Relaxed surfaces of InBi3Cs2 (R3m)

Miller indices refer to the conventional cell with roughly a = 6.9 Å, c = 16.9 Å. A slab's termination, or an adsorbate's site, needn't be the most stable one. Unless it was free, the lattice is the bulk crystal's, which may come from another functional.

A (0001) slab (6 Bi, 4 Cs and 2 In atoms), relaxed in r2SCAN+rVV10 with the first 3 atoms held:
12
Lattice="6.9587 0 0 -3.4793 6.0264 0 0 0 26.2456" pbc="T T F"
Cs 0 0 12.132
In 3.479 2.009 12.728
Cs 0 4.018 13.518
Cs 0 0 8.024
Bi -1.564 3.115 10.131
Bi 1.564 3.115 10.131
Bi 0 5.823 10.131
Bi 1.802 1.04 15.459
Bi 5.157 1.04 15.459
Bi 3.479 3.946 15.459
In 0 0 17.776
Cs 0 4.018 17.794

A (10-17) slab (15 Bi, 10 Cs and 5 In atoms), relaxed in r2SCAN+rVV10 with the first 10 atoms held:
30
Lattice="6.9587 0 0 -3.4793 15.0371 0 0 0 26.7058" pbc="T T F"
Cs 0 3.5 11.876
Bi 3.479 12.279 12.11
Cs 3.479 5.87 12.461
In 3.479 1.833 13.145
Bi -1.661 9.333 13.226
Bi 1.661 9.333 13.226
Cs 0 12.902 14.012
Bi 0 6.644 14.245
Cs 0 0.235 14.596
In 3.479 11.235 15.28
Cs 0 1.995 7.833
Bi 1.786 5.395 8.995
Bi 5.173 5.395 8.995
In 3.479 13.137 9.054
Cs 3.479 8.948 9.594
Bi 3.479 2.94 9.896
Cs 0 11.432 10.029
In 0 7.279 10.816
Bi -1.811 14.858 10.998
Bi 1.811 14.858 10.998
Bi 1.545 3.908 15.483
Bi 5.414 3.908 15.483
Cs 3.479 7.345 16.399
Bi 3.479 0.907 16.678
Cs 0 10.058 17.122
In 0 5.923 17.25
Bi 3.479 11.786 18.095
Bi -1.604 14.172 18.615
Bi 1.604 14.172 18.615
Cs 0 2.561 18.911

A (01-18) slab (36 Bi, 24 Cs and 12 In atoms), relaxed in r2SCAN+rVV10 with the first 30 atoms held:
72
Lattice="13.9173 0 0 0 16.9305 0 0 0 27.759" pbc="T T F"
Cs 0 3.109 11.955
Cs 6.959 3.109 11.955
Cs 0 7.359 12.007
Cs 6.959 7.359 12.007
Bi 0 13.604 11.983
Bi 6.959 13.604 11.983
Bi 1.661 10.873 12.888
Bi 5.298 10.873 12.888
Bi 8.619 10.873 12.888
Bi 12.257 10.873 12.888
In 0 16.413 13.785
In 6.959 16.413 13.785
Cs 3.479 1.638 13.903
Cs 10.438 1.638 13.903
Bi 3.479 7.883 13.88
Bi 10.438 7.883 13.88
Cs 3.479 14.319 13.852
Cs 10.438 14.319 13.852
Bi 1.819 5.153 14.785
Bi 5.14 5.153 14.785
Bi 8.777 5.153 14.785
Bi 12.099 5.153 14.785
Cs 0 8.599 15.748
Cs 6.959 8.599 15.748
In 3.479 10.693 15.682
In 10.438 10.693 15.682
Bi 0 2.163 15.776
Bi 6.959 2.163 15.776
Cs 0 12.849 15.8
Cs 6.959 12.849 15.8
Cs 0 1.543 7.924
Cs 6.959 1.738 8.089
Bi 6.959 8.054 8.287
Bi 1.518 5.089 9.045
Bi 12.399 5.089 9.045
Bi 5.427 5.481 8.966
Bi 8.49 5.481 8.966
Cs 3.303 8.76 9.756
Cs 10.614 8.76 9.756
Cs 3.539 13.189 9.773
Cs 10.378 13.189 9.773
Bi 3.365 2.438 10.052
Bi 10.553 2.438 10.052
In 6.959 10.83 10.213
In 0 11.088 10.239
Bi 5.102 16.557 11.048
Bi 8.815 16.557 11.048
Bi 1.992 16.699 10.968
Bi 11.925 16.699 10.968
In 3.476 5.273 11.548
In 10.441 5.273 11.548
Bi 1.662 16.468 16.71
Bi 5.269 16.452 16.691
Bi 8.649 16.452 16.691
Bi 12.255 16.468 16.71
In 0 4.929 17.326
In 6.959 4.93 17.314
Bi 3.445 13.374 17.682
Bi 10.472 13.374 17.682
Cs 3.453 7.237 17.938
Cs 10.464 7.237 17.938
Cs 3.498 2.91 17.997
Cs 10.42 2.91 17.997
Bi 5.031 10.819 18.637
Bi 8.886 10.819 18.637
Bi 1.814 10.9 18.642
Bi 12.103 10.9 18.642
In 3.46 16.14 19.247
In 10.457 16.14 19.247
Cs 0 14.27 20.01
Cs 6.959 14.618 19.957
Bi 6.959 10.85 20.888

A (20-25) slab (15 Bi, 10 Cs and 5 In atoms), relaxed in r2SCAN+rVV10 with the first 9 atoms held:
30
Lattice="6.9587 0 0 -3.4793 14.6436 0 0 0 27.0211" pbc="T T F"
Cs 0 5.442 12.064
In 0 11.499 12.253
Cs 3.479 3.055 12.575
Bi 3.479 6.918 13.331
Bi -1.661 14.146 13.43
Bi 1.661 14.146 13.43
Cs 3.479 10.697 14.257
In 0 2.111 14.446
Cs 0 8.31 14.768
Cs 0 7.327 7.986
Bi 1.513 3.732 9.067
Bi 5.445 3.732 9.067
Bi 0 10.973 9.218
Cs 3.479 0.302 9.617
Cs 3.479 12.529 10.159
In 3.479 6.173 10.309
Bi -1.715 9.061 11.119
Bi 1.715 9.061 11.119
Bi 0 1.838 11.163
Bi 1.653 4.653 15.549
Bi 5.305 4.653 15.549
Bi 0 11.91 15.916
In 3.479 7.183 16.456
Cs 3.479 1.215 16.709
Bi 0 2.75 17.439
Cs 3.479 13.478 17.392
Bi -1.522 10.017 17.887
Bi 1.522 10.017 17.887
Cs 0 6.368 18.777
In 0 12.423 19.105

A (0001) slab (12 Bi, 8 Cs and 4 In atoms), relaxed in r2SCAN+rVV10 with the first 6 atoms held:
24
Lattice="6.9587 0 0 0 12.0527 0 0 0 27.0361" pbc="T T F"
Cs 0 0 12.132
Cs 3.479 6.026 12.132
In 3.479 2.009 12.728
In 0 8.035 12.728
Cs 0 4.018 13.518
Cs 3.479 10.044 13.518
Cs 0 0.04 7.891
Bi 1.544 3.131 10.133
Bi 5.415 3.131 10.133
Bi 0 5.777 10.092
Bi 1.949 9.172 10.08
Bi 5.009 9.172 10.08
Bi 3.479 11.857 10.132
Bi 3.479 4.273 15.684
Bi 1.648 0.894 15.777
Bi 5.311 0.894 15.777
Bi 1.938 6.945 15.773
Bi 5.021 6.945 15.773
Bi 0 10.345 15.96
Cs 0 4.226 17.895
Cs 3.479 9.906 18.09
In 0 0.208 18.349
In 3.479 5.986 18.299
Cs 3.479 2.052 19.211

A (01-15) slab (12 Bi, 8 Cs and 4 In atoms), relaxed in r2SCAN+rVV10 with the first 10 atoms held:
24
Lattice="6.9587 0 0 3.4793 11.3697 0 0 0 26.5756" pbc="T T F"
Cs 6.959 2.782 12.079
In 3.479 0.637 12.322
Bi 5.298 6.395 12.362
Bi 8.619 6.395 12.362
Cs 3.479 9.953 12.737
Bi 3.479 3.612 13.838
Cs 6.959 8.828 14.903
In 3.479 6.683 15.146
Bi 1.819 1.071 15.186
Bi 5.14 1.071 15.186
Bi 6.959 2.506 8.174
Cs 3.479 8.15 8.69
Bi 1.554 0.335 9.586
Bi 5.405 0.335 9.586
Cs 3.479 3.806 9.662
In 6.959 5.764 9.729
Bi 6.959 8.66 10.791
Cs 6.959 4.676 15.64
Bi 3.479 9.669 16.635
In 6.959 1.268 17.747
Cs 3.479 3.624 17.93
Bi 4.99 7.313 17.983
Bi 8.927 7.313 17.983
Cs 6.959 10.644 18.816

A (11-26) slab (18 Bi, 12 Cs and 6 In atoms), relaxed in r2SCAN+rVV10 with the first 14 atoms held:
36
Lattice="9.6412 0 0 -5.0225 10.9564 0 0 0 29.0162" pbc="T T F"
In 5.123 2.348 12.365
Bi -2.209 7.726 12.42
Cs 1.338 9.452 12.993
Bi 0.188 5.661 13.43
Bi 2.813 0.235 13.526
Cs 8.8 1.824 14.008
Bi 2.813 3.399 14.536
In 5.123 8.978 14.481
Cs 6.36 5.125 15.108
Bi 5.211 1.334 15.545
Bi 2.813 6.864 15.641
Cs -0.841 8.454 16.123
In 0.504 4.651 16.596
Bi 2.813 10.029 16.651
Cs 5.965 6.811 8.206
Bi 1.503 7.235 8.412
Bi 3.204 9.664 8.91
Bi 5.09 3.146 9.357
Cs -1.012 10.336 9.418
Bi 7.311 1.277 10.434
Cs 1.295 2.845 10.437
In -0.136 6.496 10.598
Bi 7.21 4.646 11.249
Bi 5.085 9.854 11.326
Cs 3.679 6.221 11.75
Cs 1.796 0.833 17.307
Bi 7.958 2.522 17.635
Bi 5.168 8.113 17.867
In 5.66 0.337 18.558
Cs 4.212 4.031 18.612
Bi -1.916 5.914 18.843
Bi 0.216 3.776 19.657
Cs 1.653 7.406 19.657
Bi -2.017 8.965 19.73
Cs 9.087 0.022 20.736
In 5.558 7.046 20.882

A (12-35) slab (18 Bi, 12 Cs and 6 In atoms), relaxed in r2SCAN+rVV10 with the first 15 atoms held:
36
Lattice="6.673 0 0 3.6283 18.0498 0 0 0 27.3506" pbc="T T F"
Cs 1.933 0.953 11.74
In 3.773 4.607 11.9
Bi 8.841 13.557 11.926
Bi 7.109 4.638 12.01
Cs 5.458 8.292 12.173
Bi 2.168 10.356 12.812
Cs 5.561 12.296 13.595
Bi 2.168 6.85 13.781
In 7.402 15.95 13.755
Bi 4.065 15.98 13.866
Cs 5.458 1.586 14.028
Bi 2.168 3.649 14.667
Cs 5.561 5.589 15.451
Bi 2.168 0.144 15.636
In 7.402 9.243 15.61
In 0.128 0.053 8.052
Cs 1.877 3.771 8.06
Bi 3.672 0.081 8.217
Bi 5.237 8.641 8.433
Bi 5.241 5.788 9.244
Cs 1.917 7.61 9.811
Cs 5.461 14.809 9.812
Bi 5.24 2.131 9.875
In 3.752 11.054 10.063
Bi 7.301 11.242 10.283
Bi 8.847 17.163 10.653
Bi 4.175 9.3 15.931
Cs 8.971 12.955 15.936
Bi 5.624 15.131 16.354
In 0.712 2.432 17.29
Bi 3.804 2.604 17.265
Bi 5.635 11.403 17.637
Cs 9.063 17.029 17.611
Cs 2.254 6.114 17.977
Bi 5.613 8.443 18.456
Cs 2.33 10.334 19.407
